Relaxed crystal structures

LaIn2Bi2 (Cmcm), relaxed in r2SCAN+rVV10:
{"group": "Cmcm", "cell": {"a": 4.682, "b": 27.856, "c": 4.546}, "sites": [["La", "4c", 0, 0.1561, 0.25], ["In", "4c", 0, 0.5442, 0.25], ["In", "4c", 0, 0.957, 0.25], ["Bi", "4c", 0, 0.3681, 0.25], ["Bi", "4c", 0, 0.7498, 0.25]]}

CsBaBi (F-43m), relaxed in r2SCAN+rVV10:
{"group": "F-43m", "cell": {"a": 8.293}, "sites": [["Bi", "4a", 0, 0, 0], ["Cs", "4b", 0.5, 0.5, 0.5], ["Ba", "4c", 0.25, 0.25, 0.25]]}

LaIn2Bi2 (P63/mmc), relaxed in r2SCAN+rVV10:
{"group": "P6_3/mmc", "cell": {"a": 4.593, "c": 19.914}, "sites": [["La", "2a", 0, 0, 0], ["Bi", "4f", "1/3", "2/3", 0.1001], ["In", "4f", "1/3", "2/3", 0.6748]]}

SrIn2Bi2 (P63/mmc), no spin, relaxed in r2SCAN+rVV10:
{"group": "P6_3/mmc", "cell": {"a": 4.646, "c": 19.051}, "sites": [["Sr", "2a", 0, 0, 0], ["Bi", "4f", "1/3", "2/3", 0.1108], ["In", "4f", "1/3", "2/3", 0.6766]]}
